Relaxed structures: Fm-3m ZrO2(110) on Fd-3m Si(100)

5 cells of ZrO2(110) on 6 of Si(100), with [1-11] along [01-3]; the film is strained by +1.4% and −4.4% in the plane and +2.6% along its normal. The learned potential PET-MAD placed the film on the substrate, for up to three pairs of terminations. DFT then relaxed up to 6 Å on each side of the interface, with the rest of the substrate held and the rest of the film rigid, and the same atoms of each slab alone.

The interface (12 H, 110 O, 102 Si and 55 Zr atoms), relaxed in r2SCAN+rVV10:
279
Lattice="3.8403 7.6806 0 -7.6806 7.6806 0 0 0 57.6" pbc="T T F"
H -1.918 5.5 6.767
H 1.923 5.5 6.767
H -5.758 9.34 6.767
H -1.918 9.34 6.767
H 1.923 9.34 6.767
H -1.918 13.18 6.767
H -1.926 3.691 7.917
H -5.766 7.531 7.917
H -1.926 7.531 7.917
H 1.915 7.531 7.917
H -5.766 11.371 7.917
H -1.926 11.371 7.917
Si -1.921 2.223 8.141
Si -5.761 6.063 8.141
Si -1.921 6.063 8.141
Si 1.92 6.063 8.141
Si -5.761 9.904 8.141
Si -1.921 9.904 8.141
Si -0.001 1.896 9.432
Si -3.842 5.736 9.432
Si -0.001 5.736 9.432
Si -3.842 9.576 9.432
Si -0.001 9.576 9.432
Si -3.842 13.416 9.432
Si 0 3.818 10.789
Si -3.84 7.658 10.789
Si 0 7.658 10.789
Si -3.84 11.499 10.789
Si 0 11.499 10.789
Si -3.84 15.339 10.789
Si -1.921 3.842 12.145
Si 1.92 3.842 12.145
Si -5.761 7.683 12.145
Si -1.921 7.683 12.145
Si 1.92 7.683 12.145
Si -1.921 11.523 12.145
Si -1.92 1.92 13.499
Si -5.76 5.76 13.499
Si -1.92 5.76 13.499
Si 1.92 5.76 13.499
Si -5.76 9.601 13.499
Si -1.92 9.601 13.499
Si 0 1.92 14.857
Si -3.84 5.76 14.857
Si 0 5.76 14.857
Si -3.84 9.601 14.857
Si 0 9.601 14.857
Si -3.84 13.441 14.857
Si 0 0 16.215
Si -3.84 3.84 16.215
Si 0 3.84 16.215
Si -3.84 7.681 16.215
Si 0 7.681 16.215
Si -3.84 11.521 16.215
Si -1.92 3.84 17.573
Si 1.92 3.84 17.573
Si -5.76 7.681 17.573
Si -1.92 7.681 17.573
Si 1.92 7.681 17.573
Si -1.92 11.521 17.573
Si -1.92 1.92 18.93
Si -5.76 5.76 18.93
Si -1.92 5.76 18.93
Si 1.92 5.76 18.93
Si -5.76 9.601 18.93
Si -1.92 9.601 18.93
Si 0 1.92 20.288
Si -3.84 5.76 20.288
Si 0 5.76 20.288
Si -3.84 9.601 20.288
Si 0 9.601 20.288
Si -3.84 13.441 20.288
Si 0 0 21.646
Si -3.84 3.84 21.646
Si 0 3.84 21.646
Si -3.84 7.681 21.646
Si 0 7.681 21.646
Si -3.84 11.521 21.646
Si -1.92 3.84 23.004
Si 1.92 3.84 23.004
Si -5.76 7.681 23.004
Si -1.92 7.681 23.004
Si 1.92 7.681 23.004
Si -1.92 11.521 23.004
Si -1.92 1.92 24.361
Si -5.76 5.76 24.361
Si -1.92 5.76 24.361
Si 1.92 5.76 24.361
Si -5.76 9.601 24.361
Si -1.92 9.601 24.361
Si 0.02 1.922 25.723
Si -0.009 5.802 25.697
Si -3.866 9.545 25.733
Si 0.003 9.637 25.742
Si -3.838 13.374 25.676
Si -3.827 5.763 25.752
Si 0.024 3.899 27.036
Si -3.779 15.279 26.98
Si -3.782 3.867 27.143
Si 0.014 7.709 27.079
Si -3.912 11.461 27.066
Si -3.932 7.662 27.164
Si 2.017 7.636 28.314
Si -1.925 7.751 28.426
Si -1.955 11.608 28.393
Si -1.805 3.838 28.478
Si 1.868 3.832 28.486
Si -5.871 7.587 28.57
Si -1.241 1.803 29.615
Si -6.451 9.569 29.645
Si -2.407 9.723 29.604
Si 2.444 5.788 29.742
Si -1.865 5.837 29.771
Si -2.717 13.318 29.875
O -3.407 5.669 30.443
O 1.687 6.207 31.232
O -2.244 12.776 31.449
Zr -0.305 6.38 32.041
Zr -3.848 4.738 32.097
Zr 2.523 8.239 32.128
O -0.881 10.562 32.114
O -0.345 2.374 32.224
O -6.98 7.615 32.163
O 0.483 8.284 32.16
Zr -2.983 10.77 32.216
O -1.759 4.788 32.331
O -3.916 8.941 32.263
O -5.019 11.36 32.278
Zr -5.986 9.535 32.37
O -1.462 7.507 33.417
O -4.403 6.145 33.471
Zr -1.058 3.49 33.756
O 0.19 5.362 33.839
Zr -0.223 9.356 33.791
Zr -2.65 14.157 33.759
O 2.822 6.723 33.872
O -3.259 3.726 34.012
Zr -3.361 7.916 34.02
O 1.935 9.203 34.017
O -3.31 12.2 33.959
Zr 2.246 4.646 34.117
O -5.498 8.364 34.113
O -2.351 9.855 34.06
O 1.023 2.957 34.212
O 0.363 7.958 35.595
O -2.603 6.464 35.672
O -1.362 4.154 35.805
O -6.905 7.149 35.753
Zr 2.495 7.768 35.764
O -4.832 11.132 35.805
Zr -3.579 4.595 35.907
O 1.625 5.683 35.915
Zr -0.51 6.151 35.894
O -3.724 8.766 35.885
Zr -5.987 9.313 35.894
O -0.631 10.254 35.88
Zr -2.746 10.861 35.885
O -1.726 12.642 35.87
O -0.3 1.793 36.029
O 1.178 2.777 37.697
Zr -0.945 3.182 37.697
O -3.067 3.586 37.698
Zr 2.127 4.718 37.697
O 0.005 5.122 37.698
O -4.199 5.849 37.697
O 3.077 6.658 37.698
O -1.127 7.386 37.697
Zr -3.249 7.79 37.697
O -5.372 8.194 37.698
O 1.946 8.922 37.697
Zr -0.177 9.326 37.697
O -2.299 9.731 37.698
O -3.431 11.994 37.697
Zr -2.481 13.935 37.697
O -0.379 2.05 39.54
O -1.511 4.313 39.539
Zr -3.633 4.718 39.539
O 1.562 5.85 39.539
Zr -0.561 6.254 39.539
O -2.683 6.658 39.54
O -6.887 7.386 39.539
Zr 2.511 7.79 39.539
O 0.389 8.194 39.54
O -3.815 8.922 39.539
Zr -5.937 9.326 39.539
O -0.743 10.458 39.539
Zr -2.865 10.862 39.539
O -4.988 11.267 39.54
O -1.915 12.803 39.54
O 1.178 2.777 41.382
Zr -0.945 3.182 41.382
O -3.067 3.586 41.382
Zr 2.127 4.718 41.382
O 0.005 5.122 41.382
O -4.199 5.849 41.382
O 3.077 6.658 41.382
O -1.127 7.386 41.382
Zr -3.249 7.79 41.382
O -5.372 8.194 41.382
O 1.946 8.922 41.382
Zr -0.177 9.326 41.382
O -2.299 9.731 41.382
O -3.431 11.994 41.382
Zr -2.481 13.935 41.382
O -0.379 2.05 43.224
O -1.511 4.313 43.224
Zr -3.633 4.718 43.224
O 1.562 5.85 43.224
Zr -0.561 6.254 43.224
O -2.683 6.658 43.224
O -6.887 7.386 43.224
Zr 2.511 7.79 43.224
O 0.389 8.194 43.224
O -3.815 8.922 43.224
Zr -5.937 9.326 43.224
O -0.743 10.458 43.224
Zr -2.865 10.862 43.224
O -4.988 11.267 43.224
O -1.915 12.803 43.224
O 1.178 2.777 45.066
Zr -0.945 3.182 45.066
O -3.067 3.586 45.066
Zr 2.127 4.718 45.066
O 0.005 5.122 45.066
O -4.199 5.849 45.066
O 3.077 6.658 45.066
O -1.127 7.386 45.066
Zr -3.249 7.79 45.066
O -5.372 8.194 45.066
O 1.946 8.922 45.066
Zr -0.177 9.326 45.066
O -2.299 9.731 45.066
O -3.431 11.994 45.066
Zr -2.481 13.935 45.066
O -0.274 1.841 46.847
Zr -3.622 4.698 46.77
Zr -0.55 6.234 46.77
O -2.578 6.45 46.847
Zr 2.523 7.77 46.77
O 0.494 7.986 46.847
Zr -5.926 9.306 46.77
Zr -2.854 10.842 46.77
O -4.882 11.058 46.847
O -1.81 12.594 46.847
O -1.423 4.135 46.994
O 1.649 5.671 46.994
O -6.799 7.207 46.994
O -3.727 8.743 46.994
O -0.655 10.279 46.994
O -3.376 4.203 48.816
O -0.304 5.739 48.816
O 2.768 7.275 48.816
O -5.68 8.811 48.816
O -2.608 10.347 48.816
O 0.843 3.449 48.923
O -4.533 6.521 48.923
O -1.461 8.057 48.923
O 1.611 9.594 48.923
O -3.765 12.666 48.923
Zr -1.217 3.726 49.162
Zr 1.856 5.263 49.162
Zr -6.593 6.799 49.162
Zr -3.521 8.335 49.162
Zr -0.449 9.871 49.162
Zr -3.927 5.303 50.445
Zr -0.854 6.839 50.445
Zr 2.218 8.375 50.445
Zr -6.231 9.911 50.445
Zr -3.159 11.447 50.445
O -1.807 4.902 50.746
O 1.265 6.438 50.746
O -7.184 7.975 50.746
O -4.111 9.511 50.746
O -1.039 11.047 50.746
O -0.608 2.508 50.836
O -2.912 7.117 50.836
O 0.16 8.653 50.836
O -5.216 11.725 50.836
O -2.144 13.261 50.836

The strained slab of Fm-3m ZrO2(110) alone (110 O and 55 Zr atoms), relaxed in r2SCAN+rVV10:
165
Lattice="3.8403 7.6806 0 -7.6806 7.6806 0 0 0 32" pbc="T T F"
O -0.593 2.466 6.563
O -1.785 4.85 6.649
O 1.287 6.387 6.649
O -2.897 7.075 6.563
O -7.161 7.922 6.649
O 0.176 8.61 6.564
O -4.089 9.459 6.648
O -1.017 10.995 6.649
O -5.201 11.683 6.564
O -2.129 13.219 6.564
Zr -3.905 5.251 6.94
Zr -0.833 6.787 6.939
Zr 2.24 8.323 6.94
Zr -6.209 9.859 6.939
Zr -3.137 11.396 6.94
Zr -1.192 3.666 8.232
Zr 1.88 5.202 8.231
Zr -6.569 6.738 8.231
Zr -3.497 8.274 8.231
Zr -0.424 9.81 8.232
O 0.872 3.379 8.479
O -4.505 6.451 8.479
O -1.433 7.987 8.479
O 1.64 9.523 8.479
O -3.737 12.595 8.479
O -3.347 4.134 8.563
O -0.274 5.671 8.563
O 2.798 7.207 8.563
O -5.651 8.743 8.563
O -2.579 10.279 8.563
O -1.404 4.088 10.395
O 1.669 5.625 10.395
O -6.78 7.161 10.395
O -3.708 8.697 10.395
O -0.636 10.233 10.395
O -0.259 1.799 10.528
O -2.563 6.407 10.528
O 0.509 7.944 10.528
O -4.867 11.016 10.528
O -1.795 12.552 10.528
Zr -3.608 4.656 10.602
Zr -0.535 6.192 10.602
Zr 2.537 7.728 10.602
Zr -5.912 9.264 10.602
Zr -2.84 10.801 10.602
O 1.192 2.738 12.317
Zr -0.931 3.143 12.317
O -3.053 3.547 12.317
Zr 2.142 4.679 12.317
O 0.019 5.083 12.317
O -4.184 5.81 12.317
O 3.091 6.619 12.317
O -1.112 7.347 12.317
Zr -3.235 7.751 12.317
O -5.357 8.155 12.317
O 1.96 8.883 12.317
Zr -0.163 9.287 12.317
O -2.285 9.691 12.317
O -3.416 11.955 12.317
Zr -2.467 13.896 12.317
O -0.365 2.011 14.159
O -1.496 4.274 14.159
Zr -3.619 4.679 14.159
O 1.576 5.81 14.159
Zr -0.547 6.215 14.159
O -2.669 6.619 14.159
O -6.873 7.347 14.159
Zr 2.526 7.751 14.159
O 0.403 8.155 14.159
O -3.801 8.883 14.159
Zr -5.923 9.287 14.159
O -0.728 10.419 14.159
Zr -2.851 10.823 14.159
O -4.973 11.228 14.159
O -1.901 12.764 14.159
O 1.192 2.738 16.001
Zr -0.931 3.143 16.001
O -3.053 3.547 16.002
Zr 2.142 4.679 16.001
O 0.019 5.083 16.002
O -4.184 5.81 16.001
O 3.091 6.619 16.002
O -1.112 7.347 16.001
Zr -3.235 7.751 16.001
O -5.357 8.155 16.002
O 1.96 8.883 16.001
Zr -0.163 9.287 16.001
O -2.285 9.691 16.002
O -3.416 11.955 16.001
Zr -2.467 13.896 16.001
O -0.365 2.011 17.844
O -1.496 4.274 17.844
Zr -3.619 4.679 17.843
O 1.576 5.81 17.844
Zr -0.547 6.215 17.843
O -2.669 6.619 17.844
O -6.873 7.347 17.844
Zr 2.526 7.751 17.843
O 0.403 8.155 17.844
O -3.801 8.883 17.844
Zr -5.923 9.287 17.843
O -0.728 10.419 17.844
Zr -2.851 10.823 17.843
O -4.973 11.228 17.844
O -1.901 12.764 17.844
O 1.192 2.738 19.686
Zr -0.931 3.143 19.686
O -3.053 3.547 19.686
Zr 2.142 4.679 19.686
O 0.019 5.083 19.686
O -4.184 5.81 19.686
O 3.091 6.619 19.686
O -1.112 7.347 19.686
Zr -3.235 7.751 19.686
O -5.357 8.155 19.686
O 1.96 8.883 19.686
Zr -0.163 9.287 19.686
O -2.285 9.691 19.686
O -3.416 11.955 19.686
Zr -2.467 13.896 19.686
Zr -3.607 4.659 21.39
Zr -0.535 6.195 21.39
Zr 2.537 7.731 21.39
Zr -5.912 9.267 21.39
Zr -2.839 10.803 21.39
O -0.26 1.802 21.467
O -2.564 6.411 21.467
O 0.508 7.947 21.467
O -4.868 11.019 21.467
O -1.796 12.555 21.467
O -1.409 4.096 21.614
O 1.664 5.632 21.614
O -6.785 7.168 21.614
O -3.713 8.704 21.614
O -0.641 10.24 21.614
O -3.362 4.163 23.435
O -0.29 5.7 23.435
O 2.783 7.236 23.435
O -5.666 8.772 23.435
O -2.594 10.308 23.435
O 0.857 3.41 23.543
O -4.519 6.482 23.543
O -1.447 8.018 23.543
O 1.625 9.555 23.543
O -3.751 12.627 23.543
Zr -1.202 3.687 23.782
Zr 1.87 5.223 23.782
Zr -6.579 6.76 23.782
Zr -3.506 8.296 23.782
Zr -0.434 9.832 23.782
Zr -3.912 5.264 25.065
Zr -0.84 6.8 25.065
Zr 2.232 8.336 25.065
Zr -6.217 9.872 25.065
Zr -3.144 11.408 25.065
O -1.793 4.863 25.365
O 1.279 6.399 25.365
O -7.169 7.935 25.365
O -4.097 9.472 25.365
O -1.025 11.008 25.365
O -0.594 2.469 25.456
O -2.898 7.078 25.456
O 0.174 8.614 25.456
O -5.202 11.686 25.456
O -2.13 13.222 25.456
